Relaxed point defects in InTe5 (Cm)

Each is one defect in a periodic cell, named by the atoms that it adds and removes. Nearby atoms may have rearranged, and its site needn't be the most stable one. Unless it was free, the lattice is the bulk crystal's, which may come from another functional.

One interstitial H atom (HIn6Te30), relaxed in r2SCAN+rVV10 with the lattice free:
37
Lattice="7.6303 0 -0.1959 3.516 -6.4913 11.4185 -0.5983 -25.9651 23.0327" pbc="T T T"
Te 7.083 -4.26 5.644
Te 3.144 -6.501 5.734
Te 8.446 -6.501 7.525
Te 4.711 -4.33 7.532
Te 6.363 -10.809 9.582
Te 6.387 -6.501 9.631
Te 2.583 -8.644 9.71
In 3.72 -10.836 11.343
In 7.496 -8.683 11.299
Te 8.886 -10.818 12.807
Te 5.13 -12.992 12.89
Te 5.051 -8.683 12.964
H 3.398 -12.992 14.635
Te 5.872 -15.137 15.212
Te 5.872 -10.847 15.212
Te 2.026 -17.32 15.325
Te 9.526 -12.992 15.254
Te 6.769 -17.314 17.041
Te 2.968 -15.233 17.258
Te 4.479 -17.308 18.958
Te 8.227 -15.163 18.951
Te 0.699 -19.483 19.05
Te 6.099 -23.831 21.128
Te 6.087 -19.483 21.086
Te 2.249 -21.666 21.196
In 7.236 -21.64 22.762
In 3.492 -19.483 22.788
In 3.381 -23.792 22.914
In -0.468 -25.975 23.064
Te 8.567 -23.792 24.383
Te 4.772 -21.657 24.422
Te 4.72 -25.975 24.493
Te 9.351 -25.975 26.645
Te 5.542 -28.138 26.743
Te 6.457 -25.975 28.549
Te 2.655 -28.145 28.655
Te 7.995 -28.15 30.377

One interstitial He atom (HeIn12Te60), relaxed in r2SCAN+rVV10 with the lattice free:
73
Lattice="7.581 0 11.4765 -7.6787 12.764 0.0589 -23.1337 25.528 11.7123" pbc="T T T"
Te -2.791 4.255 1.675
Te -6.57 10.637 1.763
Te -5.026 8.51 3.921
Te -8.866 14.912 3.948
Te -8.89 10.637 3.952
Te -12.691 17.039 3.995
Te -3.431 10.637 5.747
Te 0.387 4.243 5.763
Te -3.456 6.386 5.775
Te -7.359 12.765 5.787
Te -11.142 14.905 5.842
Te -15.038 21.273 5.846
Te -2.387 8.463 7.594
Te -6.474 10.637 7.604
Te -10.162 12.77 7.699
Te -6.314 14.876 7.69
Te -10.139 17.014 7.714
Te -13.993 19.161 7.749
Te -17.841 21.268 7.758
Te -21.652 27.665 7.796
He -3.948 10.637 8.668
Te 2.218 4.254 9.866
Te -5.466 12.786 9.945
Te -1.493 10.637 9.97
Te -9.298 14.894 9.955
Te -13.14 17.019 9.984
Te -9.287 19.152 9.967
Te -13.144 21.252 10.004
Te -16.985 23.401 10.034
Te -20.8 25.533 10.058
Te -24.655 31.908 10.073
In 3.594 6.382 11.499
In -0.216 8.506 11.565
In -4.03 10.637 11.58
In -0.216 12.767 11.565
In -4.087 14.884 11.555
In -7.93 17.02 11.591
In -11.765 19.154 11.614
In -15.602 21.274 11.661
In -19.443 23.401 11.699
In -15.602 25.527 11.661
In -19.442 27.655 11.675
In -23.288 29.781 11.709
Te -2.857 12.78 13.231
Te -6.732 14.9 13.258
Te -10.567 17.019 13.27
Te -6.706 19.135 13.263
Te -10.536 21.257 13.29
Te -14.389 23.401 13.317
Te -18.232 25.537 13.348
Te -22.064 27.667 13.381
Te -22.09 31.901 13.375
Te -25.911 34.028 13.407
Te -5.114 12.78 15.458
Te -8.963 19.125 15.483
Te -12.793 21.257 15.517
Te -16.609 23.401 15.511
Te -16.627 27.663 15.525
Te -20.481 25.527 15.574
Te -20.468 29.762 15.589
Te -24.305 31.902 15.583
Te -7.389 17.03 17.357
Te -11.24 19.132 17.377
Te -11.267 23.401 17.372
Te -15.059 25.541 17.387
Te -18.911 27.651 17.428
Te -22.738 34.025 17.446
Te -14.059 23.401 19.249
Te -17.842 25.574 19.248
Te -17.915 29.788 19.309
Te -21.749 31.901 19.331
Te -17.064 27.649 21.561
Te -20.897 34.033 21.594

One interstitial O atom (In12OTe60), relaxed in r2SCAN+rVV10 with the lattice free:
73
Lattice="7.6198 -0.0364 11.3929 -7.7013 12.9531 0.0045 -23.179 25.8754 11.491" pbc="T T T"
Te -2.746 4.314 1.605
Te -6.65 10.684 1.582
Te -8.831 15.105 3.845
Te -5.013 8.498 3.852
Te -8.808 10.753 3.867
Te -3.533 6.142 5.615
Te -3.621 10.781 5.613
Te 0.393 4.344 5.692
Te -7.303 12.912 5.677
Te -11.088 14.935 5.673
Te -15.018 21.461 5.722
Te 4.987 0.017 7.513
Te -6.332 10.741 7.528
Te -10.069 12.917 7.549
Te -6.317 15.119 7.508
Te -10.177 17.18 7.534
Te -14.048 19.337 7.549
Te -2.544 8.687 7.642
Te -17.877 21.594 7.568
Te -21.767 27.982 7.574
Te -1.734 10.613 9.48
Te 2.254 4.369 9.765
Te -5.483 12.935 9.836
Te -13.126 17.216 9.802
Te -9.331 19.328 9.752
Te -13.2 21.523 9.774
Te -20.596 25.9 9.777
Te -24.706 32.375 9.794
Te -9.156 15.093 9.89
Te -16.91 23.725 9.86
O -1.423 13.304 10.672
In -0.251 8.573 11.271
In 3.649 6.47 11.372
In -4.16 10.729 11.35
In -4.19 15.144 11.38
In -7.912 17.295 11.449
In -11.808 19.381 11.428
In -23.338 30.178 11.412
In -15.635 21.541 11.46
In -19.383 23.693 11.47
In -15.634 25.832 11.501
In -19.352 28.101 11.465
In -22.693 25.918 11.644
Te 0.975 6.543 13.037
Te -2.991 12.922 13.021
Te -10.582 21.588 12.998
Te -10.531 17.308 13.135
Te -14.367 23.654 13.149
Te -22.161 32.321 13.067
Te -6.62 15.245 13.172
Te -18.225 25.902 13.155
Te -22.011 28.16 13.153
Te -25.95 34.529 13.172
Te -4.91 12.843 15.046
Te -5.209 17.043 15.188
Te -8.93 19.424 15.241
Te -12.749 21.574 15.27
Te -20.509 25.849 15.312
Te -20.478 30.3 15.349
Te -24.365 32.289 15.326
Te -16.697 23.721 15.379
Te -16.727 27.975 15.414
Te -11.351 19.599 17.017
Te -11.137 23.738 17.129
Te -7.569 17.093 17.196
Te -15.2 25.798 17.172
Te -19.059 28.082 17.209
Te -22.875 34.514 17.205
Te -14.112 23.719 18.943
Te -17.966 30.165 19.028
Te -21.835 32.385 19.007
Te -17.211 27.934 21.12
Te -20.885 34.502 21.225

One interstitial P atom (In12PTe60), relaxed in r2SCAN+rVV10 with the lattice free:
73
Lattice="7.5346 0.0001 11.5738 -7.6426 12.9307 0.0726 -23.036 25.8616 11.8646" pbc="T T T"
Te -6.624 10.773 1.715
Te -2.732 4.375 1.795
Te -4.943 8.461 3.883
Te -8.777 10.689 3.939
Te -8.777 15.169 3.939
Te -12.594 17.191 4.083
Te -7.526 12.929 5.469
Te -3.549 10.52 5.647
Te 0.366 4.663 5.653
Te -14.919 21.195 5.798
Te -3.431 6.362 5.916
Te -11.031 15.067 5.94
Te -6.38 10.814 7.477
Te -6.38 15.044 7.477
Te -2.498 8.578 7.677
Te -10.077 12.929 7.768
Te -10.076 17.208 7.809
Te -13.934 19.265 7.766
Te -17.718 21.581 7.881
Te -21.579 27.943 7.915
P -5.134 12.929 8.075
Te 2.238 4.309 10.028
Te -1.62 10.772 10.053
Te -9.246 15.066 10.123
Te -13.064 17.225 10.138
Te -9.242 19.385 10.103
Te -13.047 21.549 10.173
Te -16.889 23.723 10.196
Te -20.679 25.86 10.18
Te -24.527 32.335 10.249
Te -5.405 12.929 10.503
In 3.555 6.455 11.578
In -0.256 8.617 11.62
In -0.181 12.929 11.564
In -7.857 17.226 11.708
In -11.73 19.403 11.723
In -3.973 10.615 11.78
In -3.973 15.243 11.78
In -15.5 21.563 11.781
In -19.342 23.679 11.817
In -19.342 28.04 11.817
In -23.183 30.172 11.838
In -15.773 25.86 11.976
Te 0.962 6.495 13.333
Te -2.975 12.929 13.412
Te -6.74 15.089 13.423
Te -10.484 17.294 13.423
Te -10.483 21.483 13.514
Te -14.382 23.7 13.496
Te -18.291 25.86 13.527
Te -22.018 28.016 13.507
Te -21.966 32.294 13.551
Te -25.77 34.425 13.568
Te -4.91 12.929 15.507
Te -8.908 19.287 15.654
Te -12.702 21.598 15.73
Te -16.532 23.691 15.706
Te -20.474 25.86 15.651
Te -16.532 28.029 15.706
Te -20.336 30.328 15.675
Te -24.193 32.432 15.8
Te -18.942 28.269 17.439
Te -7.338 17.075 17.54
Te -11.181 19.497 17.635
Te -11.139 23.722 17.587
Te -15.064 25.86 17.649
Te -22.623 34.644 17.685
Te -18.046 25.86 19.264
Te -14.045 23.777 19.489
Te -17.891 30.211 19.469
Te -21.685 32.454 19.486
Te -17.014 28.017 21.845
Te -20.815 34.495 21.857

One interstitial Al atom (AlIn12Te60), relaxed in r2SCAN+rVV10 with the lattice free:
73
Lattice="7.7235 0.0001 11.5823 -7.7514 12.8284 0.014 -23.2821 25.657 11.6385" pbc="T T T"
Te -6.71 10.703 1.606
Te -2.858 4.185 1.68
Te -5.041 8.445 3.883
Te -8.784 10.658 3.892
Te -8.784 14.964 3.892
Te -12.764 17.064 3.956
Te -3.742 10.494 5.729
Te -7.358 12.811 5.723
Te 0.435 4.306 5.78
Te -3.353 6.319 5.827
Te -11.011 14.963 5.794
Te -15.068 21.316 5.808
Te -6.358 10.664 7.625
Te -6.358 14.958 7.625
Te -2.498 8.486 7.707
Te -10.134 12.811 7.663
Te -10.155 17.075 7.702
Te -14.084 19.257 7.688
Te -17.906 21.375 7.716
Te -21.681 27.984 7.907
Te 2.247 4.287 9.929
Te -1.616 10.635 9.919
Te -5.519 12.811 9.945
Te -9.365 19.253 9.949
Te -9.314 14.949 9.982
Te -13.276 17.08 10.003
Te -13.255 21.335 9.957
Te -17.065 23.501 9.996
Te -20.847 25.639 9.967
Te -24.867 32.026 9.977
In 3.685 6.269 11.598
In -0.27 8.566 11.6
In -4.135 10.676 11.563
In -4.135 14.946 11.563
In -7.956 17.072 11.63
In -11.817 19.352 11.626
In -15.707 21.378 11.644
In -19.553 23.479 11.627
In -19.553 27.799 11.627
In -23.524 29.884 11.642
In -15.693 25.639 11.683
Te -2.819 12.811 13.095
Te -10.681 17.178 13.189
Te -6.777 19.248 13.233
Te -22.241 27.747 13.23
Te -26.184 34.1 13.217
Te -6.725 14.969 13.289
Te -10.637 21.436 13.29
Te -14.476 23.481 13.303
Te -18.4 25.639 13.262
Te -22.279 32.031 13.261
Te -4.623 12.811 15.3
Te -8.888 19.227 15.526
Te -20.652 25.639 15.456
Te -20.572 30.006 15.507
Te -12.792 21.386 15.553
Te -16.911 23.418 15.569
Te -16.911 27.861 15.569
Te -24.391 32.052 15.554
Al -16.616 25.639 16.911
Te -11.133 19.303 17.437
Te -11.039 23.487 17.39
Te -19.273 27.957 17.354
Te -7.262 17.138 17.467
Te -22.765 34.14 17.495
Te -14.173 25.639 17.687
Te -18.12 25.639 19.073
Te -18.029 29.964 19.331
Te -21.863 32.022 19.298
Te -13.958 23.295 19.489
Te -17.147 27.815 21.544
Te -21.055 34.199 21.613
In -15.617 25.639 23.047

One interstitial F atom (FIn12Te60), relaxed in r2SCAN+rVV10 with the lattice free:
73
Lattice="7.3793 -0.1379 11.5369 -7.3536 -13.0158 0.1381 22.3653 25.9766 -11.995" pbc="T T T"
Te 19.707 21.811 -10.315
Te 16.036 15.298 -10.17
Te 10.224 8.587 -7.926
Te 13.932 10.683 -7.946
Te 13.764 15.062 -7.89
Te 17.444 17.231 -7.822
Te 15.191 12.768 -6.184
Te 18.78 14.942 -6.15
Te 22.736 21.135 -6.215
Te 18.903 19.184 -6.098
Te 11.692 10.472 -6.038
Te 7.752 4.157 -5.778
Te 16.405 10.646 -4.328
Te 16.189 15.088 -4.263
Te 12.682 8.454 -4.19
Te 12.583 12.826 -4.154
Te 19.911 17.156 -4.211
Te 8.863 6.432 -4.067
Te 5.132 4.235 -4.037
Te 1.576 -2.259 -3.946
Te 17.768 12.603 -2.862
Te 24.564 21.515 -2.102
Te 13.501 10.943 -1.929
Te 13.509 6.491 -1.783
Te 9.838 8.724 -1.824
Te 20.753 15.149 -1.849
Te 2.331 0.106 -1.685
Te 9.771 4.374 -1.613
Te -1.324 -6.44 -1.537
Te 6.107 2.279 -1.521
F 16.514 13.92 -0.705
In 18.553 10.656 -0.412
In 25.92 19.436 -0.37
In 22.308 13.043 -0.333
In 22.174 17.291 -0.276
In 14.811 8.618 -0.22
In 3.698 -2.103 -0.08
In 7.219 -0.009 -0.091
In 11.108 6.506 -0.08
In 18.305 15.28 -0.056
In 0.05 -4.296 -0.043
In 3.583 2.208 0.003
In 7.335 4.44 0.021
Te 15.981 10.953 1.243
Te 19.535 12.934 1.176
Te 16.041 6.522 1.46
Te 12.266 8.823 1.467
Te 1.041 -1.984 1.566
Te 4.828 0.132 1.691
Te 12.343 4.411 1.651
Te -2.536 -8.432 1.832
Te 1.221 -6.254 1.762
Te 8.615 2.526 1.945
Te 17.62 12.748 3.52
Te 9.821 4.165 3.83
Te 13.795 6.332 3.834
Te -1.236 -6.718 3.906
Te 2.648 -4.534 3.869
Te 6.443 -2.393 3.852
Te 2.5 -0.119 3.888
Te 6.136 1.984 3.99
Te 4.173 -2.563 5.629
Te 11.55 1.703 5.603
Te 15.333 8.316 5.599
Te 7.975 -0.415 5.708
Te 11.617 6.196 5.755
Te 0.199 -9.101 5.957
Te 5.131 -0.101 7.512
Te 8.733 1.93 7.638
Te 1.385 -6.724 7.696
Te 5.179 -4.406 7.773
Te 6.062 -2.405 9.806
Te 2.288 -8.77 10.059

One interstitial N atom (In12NTe60), relaxed in r2SCAN+rVV10 with the lattice free:
73
Lattice="7.4465 -0.0243 11.3859 -7.4624 -13.0933 0.0324 22.6069 26.0919 -11.5967" pbc="T T T"
Te 16.15 15.411 -9.902
Te 20.063 21.712 -9.86
Te 21.426 19.654 -7.775
Te 14.079 10.87 -7.734
Te 13.914 15.165 -7.657
Te 17.734 17.295 -7.654
Te 10.143 8.581 -7.631
Te 17.708 13.081 -7.638
Te 22.976 21.904 -5.978
Te 7.912 4.014 -5.787
Te 15.316 12.919 -5.84
Te 19.27 15.135 -5.813
Te 19.055 19.513 -5.834
Te 11.329 10.749 -5.675
Te 16.525 10.852 -4.052
Te 1.395 -2.325 -3.985
Te 8.917 6.302 -4.008
Te 12.642 8.662 -4.027
Te 12.584 12.984 -3.968
Te 16.433 15.097 -3.99
Te 20.211 17.495 -3.97
Te 5.13 4.191 -3.936
Te 13.601 6.497 -1.805
Te 13.721 10.872 -1.818
Te 17.427 12.982 -1.773
Te 21.084 15.245 -1.826
Te 24.962 21.742 -1.821
Te -1.386 -6.579 -1.675
Te 6.107 2.17 -1.687
Te 9.842 4.285 -1.725
Te 9.774 8.635 -1.704
Te 2.303 0.255 -1.551
In 3.968 -2.708 -0.265
In 22.392 17.447 -0.197
In 26.221 19.564 -0.187
In -0.157 -4.491 -0.078
In 7.486 -0.058 -0.127
In 3.631 2.423 -0.051
In 11.169 6.432 -0.091
In 15.057 8.658 -0.118
In 18.771 10.833 -0.134
In 22.356 13.196 -0.118
In 18.66 15.191 -0.122
In 7.427 4.341 -0.044
N 3.074 -0.964 0.602
Te 12.364 4.291 1.537
Te 16.136 10.871 1.511
Te 19.898 13.009 1.547
Te 23.643 19.575 1.465
Te 1.175 -6.507 1.636
Te 4.595 0.158 1.616
Te 8.575 2.107 1.561
Te 12.47 8.583 1.579
Te -2.603 -8.645 1.675
Te 1.404 -1.622 1.8
Te 6.309 2.067 3.741
Te 2.685 -4.379 3.838
Te 6.396 -2.277 3.781
Te 10.064 -0.089 3.84
Te 10.08 4.348 3.817
Te 13.914 6.303 3.79
Te 15.259 8.327 5.515
Te 0.33 -8.426 5.595
Te 7.738 -0.143 5.606
Te 4.197 -2.356 5.673
Te 11.473 1.966 5.684
Te 11.602 6.348 5.658
Te 1.373 -6.461 7.487
Te 5.21 -4.526 7.488
Te 5.14 -0.055 7.494
Te 8.847 1.935 7.703
Te 2.272 -8.624 9.745
Te 6.222 -2.153 9.883

One interstitial B atom (BIn12Te60), relaxed in r2SCAN+rVV10 with the lattice free:
73
Lattice="7.6123 0 11.5073 -7.6925 12.8587 0.0497 -23.1579 25.7175 11.7063" pbc="T T T"
Te -2.31 4.263 1.624
Te -6.057 10.738 1.631
Te -5.341 12.704 3.76
Te -1.429 6.396 3.885
Te -5.223 8.557 3.938
Te -9.163 14.984 3.989
Te -4.29 10.711 5.741
Te -0.547 4.273 5.795
Te -8.24 12.837 5.845
Te -15.851 21.481 5.84
Te -11.892 14.984 5.928
Te -11.94 19.342 5.863
Te 1.155 6.379 7.611
Te -2.732 8.579 7.646
Te -6.538 10.731 7.661
Te -10.494 17.145 7.747
Te -14.241 19.327 7.756
Te -18.187 25.683 7.797
Te -6.891 14.984 7.939
Te -1.055 6.373 9.847
Te 2.732 4.29 9.865
Te -1.069 10.683 9.891
Te -4.961 12.82 9.915
Te -16.44 23.595 9.947
Te -12.596 17.101 10.005
Te -16.454 19.286 9.991
Te -12.587 21.379 9.967
Te -8.771 14.984 10.071
Te -20.288 25.726 10.055
In 0.109 8.502 11.478
In -3.735 10.698 11.559
In -7.497 12.811 11.617
In -3.774 14.984 11.557
In -7.497 17.158 11.617
In -11.338 19.247 11.607
In -15.276 21.467 11.578
In -19.031 23.581 11.657
In -22.991 25.677 11.679
In -22.991 30.01 11.679
In -26.813 32.13 11.708
In -19.195 27.843 11.818
Te 1.514 6.495 13.19
Te -2.39 12.847 13.181
Te -13.83 19.231 13.238
Te -10.008 21.434 13.234
Te -6.221 14.984 13.282
Te -10.004 17.183 13.252
Te -13.871 23.474 13.289
Te -17.696 25.644 13.302
Te -21.689 27.843 13.324
Te -25.393 34.253 13.334
Te -1.509 10.714 15.442
Te -20.806 30.124 15.417
Te -5.301 17.142 15.533
Te -9.115 19.298 15.483
Te -12.996 21.412 15.545
Te -16.807 23.53 15.532
Te -12.993 25.686 15.583
Te -16.984 27.843 16.018
Te -20.403 27.843 17.275
Te -7.865 17.265 17.396
Te -12.02 23.486 17.42
Te -15.557 25.563 17.446
Te -19.756 32.116 17.397
Te -23.624 34.205 17.447
B -18.252 27.843 17.917
Te -17.954 25.923 19.125
Te -17.954 29.764 19.125
Te -10.505 21.39 19.253
Te -14.322 23.501 19.313
Te -14.223 27.843 19.331
Te -16.53 27.843 21.555
Te -20.36 34.308 21.574

One interstitial Zn atom (In12Te60Zn), relaxed in r2SCAN+rVV10 with the lattice free:
73
Lattice="7.3123 -0.0001 11.6342 -7.6604 12.665 0.2358 -23.3294 25.33 12.5772" pbc="T T T"
Te -2.203 4.201 1.741
Te -6.11 10.545 1.843
Te -1.597 6.305 4.139
Te -5.431 8.423 4.255
Te -5.421 12.648 4.346
Te -9.234 14.711 4.344
Te -0.707 4.169 5.952
Te -4.44 10.434 6.226
Te -8.389 12.648 6.34
Te -12.166 14.773 6.34
Te -12.174 18.94 6.276
Te -16.028 21.127 6.424
Te 0.913 6.321 7.795
Te -2.971 8.379 8.086
Te -10.547 16.873 8.141
Te -6.764 10.504 8.163
Te -6.764 14.792 8.163
Te -14.408 18.974 8.266
Te -18.301 25.313 8.519
Te 2.576 4.235 10.042
Te -1.298 6.313 10.182
Te -1.251 10.537 10.191
Te -4.943 12.648 10.269
Te -8.854 14.78 10.316
Te -12.771 16.91 10.485
Te -12.744 21.06 10.513
Te -16.514 23.181 10.551
Te -20.518 25.313 10.616
Te -16.619 18.983 10.654
In -7.488 12.648 11.8
In -0.123 8.412 11.87
In -3.956 10.5 12.008
In -3.956 14.796 12.008
In -7.868 16.861 12.154
In -11.588 18.985 12.242
In -15.528 21.1 12.39
In -19.466 23.142 12.423
In -19.466 27.483 12.423
In -23.104 29.548 12.578
In -23.221 25.313 12.66
In -26.908 31.641 12.713
Te 1.253 6.286 13.44
Te -17.911 25.313 13.491
Te -2.635 12.648 13.628
Te -6.423 14.748 13.645
Te -10.291 16.817 13.815
Te -10.212 21.095 13.847
Te -14.068 19.009 13.911
Te -14.083 23.213 13.881
Te -21.779 27.416 14.184
Te -25.612 33.809 14.287
Te -1.922 10.584 15.978
Te -5.766 16.853 16.045
Zn -18.641 25.313 15.967
Te -9.605 18.99 16.244
Te -13.427 21.107 16.28
Te -13.424 25.313 16.337
Te -17.093 23.195 16.462
Te -17.093 27.43 16.462
Te -21.1 29.538 16.596
Te -12.514 23.187 18.21
Te -8.627 16.985 18.273
Te -16.182 25.313 18.364
Te -20.183 31.685 18.382
Te -20.109 27.526 18.567
Te -23.948 33.641 18.744
Te -10.895 21.088 20.011
Te -14.724 23.162 20.226
Te -18.431 25.313 20.229
Te -14.724 27.464 20.226
Te -18.64 29.582 20.427
Te -16.92 27.423 22.532
Te -20.78 33.716 22.591

One interstitial C atom (CIn12Te60), relaxed in r2SCAN+rVV10 with the lattice free:
73
Lattice="7.5956 0.0001 11.5709 -7.6245 12.8899 0.017 -22.9023 25.7798 11.6393" pbc="T T T"
Te -2.796 4.272 1.64
Te -6.537 10.724 1.674
Te -4.965 8.589 3.928
Te -8.731 10.741 3.909
Te -8.731 15.024 3.909
Te -12.584 17.175 3.982
Te 0.35 4.259 5.713
Te -7.213 12.882 5.731
Te -14.899 21.506 5.747
Te -3.409 6.424 5.807
Te -11.027 15.022 5.795
Te -3.509 10.706 6.011
Te -6.26 10.764 7.597
Te -10.03 12.882 7.619
Te -6.26 15 7.597
Te -10.061 17.163 7.659
Te -17.686 21.492 7.676
Te -2.401 8.507 7.776
Te -13.873 19.473 7.755
Te -21.449 27.988 7.753
Te -5.26 12.882 9.849
Te 2.208 4.354 9.863
Te -9.152 15.081 9.903
Te -13.05 17.232 9.93
Te -9.212 19.376 9.929
Te -13.041 21.411 9.897
Te -16.776 23.573 9.92
Te -1.531 10.738 9.962
Te -20.507 25.772 10.038
Te -24.461 32.168 9.963
In -7.659 12.882 11.482
In -19.295 23.461 11.526
In -19.295 28.083 11.526
In 3.61 6.412 11.585
In -0.214 8.586 11.642
In -4.003 10.772 11.639
In -0.133 12.882 11.598
In -4.003 14.993 11.639
In -7.82 17.158 11.615
In -11.639 19.353 11.619
In -15.445 21.496 11.632
In -23.088 30.068 11.693
Te -17.928 25.772 12.964
Te -6.587 15.02 13.204
Te -10.423 17.21 13.243
Te -6.627 19.319 13.248
Te -10.45 21.493 13.245
Te -14.211 23.635 13.221
Te -2.752 12.882 13.27
Te -21.815 27.931 13.296
Te -21.876 32.225 13.282
Te -25.672 34.334 13.277
C -17.622 25.772 15.113
Te -4.958 12.882 15.547
Te -8.789 19.309 15.536
Te -19.866 25.772 15.535
Te -12.613 21.48 15.57
Te -20.242 30.065 15.551
Te -24.038 32.235 15.57
Te -16.628 23.883 15.679
Te -16.628 27.662 15.679
Te -7.192 17.201 17.45
Te -11.063 19.34 17.412
Te -11.056 23.632 17.383
Te -22.441 34.344 17.484
Te -14.736 25.772 17.556
Te -18.787 27.949 17.633
Te -13.854 23.556 19.324
Te -17.677 25.772 19.422
Te -17.678 30.147 19.398
Te -21.526 32.071 19.36
Te -20.703 34.313 21.535
Te -16.808 27.917 21.585
